Relaxed structures: P42/mnm MgF2(100) on Fm-3m SnTe(100)

3 cells of MgF2(100) on 2 of SnTe(100), with [010] along [011]; the film is strained by −1.3% and −2.3% in the plane and +2.1% along its normal. The learned potential PET-MAD placed the film on the substrate, for up to three pairs of terminations. DFT then relaxed up to 6 Å on each side of the interface, with the rest of the substrate held and the rest of the film rigid, and the same atoms of each slab alone.

The interface (48 F, 24 Mg, 14 Sn and 14 Te atoms), relaxed in r2SCAN+rVV10:
100
Lattice="4.4811 0 0 0 8.9622 0 0 0 53.76" pbc="T T F"
Te 2.231 2.232 6.909
Te 2.231 6.713 6.909
Sn 0 0.02 7.013
Sn 0 4.501 7.013
Sn 2.232 2.244 9.931
Sn 2.232 6.725 9.931
Te 4.465 4.472 9.997
Te 4.465 8.953 9.997
Sn 0 0 13.231
Te 2.24 2.24 13.231
Sn 0 4.481 13.231
Te 2.24 6.722 13.231
Te 0 0 16.399
Sn 2.24 2.24 16.399
Te 0 4.481 16.399
Sn 2.24 6.722 16.399
Sn 0 0 19.568
Te 2.24 2.24 19.568
Sn 0 4.481 19.568
Te 2.24 6.722 19.568
Te 0.005 4.477 22.748
Te 0.005 0.001 22.755
Sn 2.215 2.239 22.829
Sn 2.217 6.719 22.856
Sn 4.412 0 25.749
Sn 4.413 4.471 25.744
Te 2.244 2.24 25.948
Te 2.244 6.717 25.92
F 0.215 3.84 28.45
F 0.209 0.769 28.462
F 0.168 6.791 28.54
Mg 0.992 2.305 29.295
Mg 0.98 5.309 29.396
Mg 0.979 8.268 29.405
F 2.065 0.815 30.144
F 2.066 3.799 30.14
F 2.07 6.787 30.182
F 4.266 2.307 30.857
F 4.265 5.291 30.919
F 4.266 8.284 30.926
Mg 3.274 0.822 31.713
Mg 3.274 3.792 31.71
Mg 3.274 6.787 31.739
F 2.313 2.307 32.581
F 2.308 5.287 32.588
F 2.308 8.288 32.589
F 0.072 0.818 33.212
F 0.072 3.796 33.212
F 0.071 6.787 33.225
Mg 1.023 2.307 34.088
Mg 1.023 5.294 34.088
Mg 1.023 8.282 34.088
F 1.943 0.81 34.982
F 1.943 3.797 34.982
F 1.943 6.785 34.982
F 4.183 2.308 35.535
F 4.183 5.295 35.535
F 4.183 8.282 35.535
Mg 3.263 0.816 36.429
Mg 3.263 3.803 36.429
Mg 3.263 6.791 36.429
F 2.343 2.311 37.325
F 2.343 5.299 37.325
F 2.343 8.286 37.325
F 0.103 0.815 37.877
F 0.103 3.802 37.877
F 0.103 6.79 37.877
Mg 1.023 2.307 38.773
Mg 1.023 5.294 38.773
Mg 1.023 8.282 38.773
F 1.943 0.81 39.667
F 1.943 3.797 39.667
F 1.943 6.785 39.667
F 4.183 2.308 40.22
F 4.183 5.295 40.22
F 4.183 8.282 40.22
Mg 3.263 0.816 41.114
Mg 3.263 3.803 41.114
Mg 3.263 6.791 41.114
F 2.32 2.308 41.995
F 2.32 5.296 41.995
F 2.32 8.283 41.995
F 0.074 0.815 42.602
F 0.074 3.802 42.602
F 0.074 6.789 42.602
Mg 1.026 2.308 43.472
Mg 1.026 5.296 43.472
Mg 1.026 8.283 43.472
F 2.004 0.814 44.324
F 2.004 3.802 44.324
F 2.004 6.789 44.324
F 4.298 2.309 45.024
F 4.298 5.296 45.024
F 4.298 8.284 45.024
Mg 3.213 0.814 45.848
Mg 3.213 3.802 45.848
Mg 3.213 6.789 45.848
F 2.568 2.307 46.819
F 2.568 5.295 46.819
F 2.568 8.282 46.819

The strained slab of P42/mnm MgF2(100) alone (48 F and 24 Mg atoms), relaxed in r2SCAN+rVV10:
72
Lattice="4.4811 0 0 0 8.9622 0 0 0 32" pbc="T T F"
F 0.306 0.812 6.799
F 0.306 3.8 6.8
F 0.306 6.787 6.799
Mg 0.965 2.306 7.751
Mg 0.965 5.294 7.751
Mg 0.965 8.281 7.751
F 2.052 0.812 8.573
F 2.051 3.8 8.573
F 2.052 6.787 8.573
F 4.24 2.306 9.277
F 4.24 5.293 9.277
F 4.24 8.281 9.277
Mg 3.262 0.812 10.121
Mg 3.262 3.8 10.121
Mg 3.262 6.787 10.121
F 2.309 2.306 10.996
F 2.309 5.293 10.996
F 2.309 8.281 10.996
F 0.071 0.813 11.607
F 0.071 3.8 11.607
F 0.071 6.788 11.607
Mg 1.015 2.307 12.486
Mg 1.015 5.294 12.486
Mg 1.015 8.282 12.486
F 1.936 0.81 13.38
F 1.936 3.797 13.38
F 1.936 6.785 13.38
F 4.175 2.308 13.934
F 4.175 5.295 13.934
F 4.175 8.282 13.934
Mg 3.256 0.816 14.828
Mg 3.256 3.803 14.828
Mg 3.256 6.791 14.828
F 2.335 2.311 15.723
F 2.335 5.299 15.723
F 2.335 8.286 15.723
F 0.095 0.815 16.275
F 0.095 3.802 16.275
F 0.095 6.79 16.275
Mg 1.015 2.307 17.171
Mg 1.015 5.294 17.171
Mg 1.015 8.282 17.171
F 1.936 0.81 18.065
F 1.936 3.797 18.065
F 1.936 6.785 18.065
F 4.175 2.308 18.619
F 4.175 5.295 18.619
F 4.175 8.282 18.619
Mg 3.256 0.816 19.513
Mg 3.256 3.803 19.513
Mg 3.256 6.791 19.513
F 2.313 2.308 20.394
F 2.313 5.296 20.394
F 2.313 8.283 20.394
F 0.066 0.815 21
F 0.066 3.802 21
F 0.066 6.789 21
Mg 1.019 2.308 21.87
Mg 1.019 5.296 21.87
Mg 1.019 8.283 21.87
F 1.996 0.814 22.722
F 1.996 3.802 22.722
F 1.996 6.789 22.722
F 4.29 2.309 23.423
F 4.29 5.296 23.423
F 4.29 8.284 23.423
Mg 3.206 0.814 24.246
Mg 3.206 3.802 24.246
Mg 3.206 6.789 24.246
F 2.56 2.307 25.218
F 2.56 5.295 25.218
F 2.56 8.282 25.218
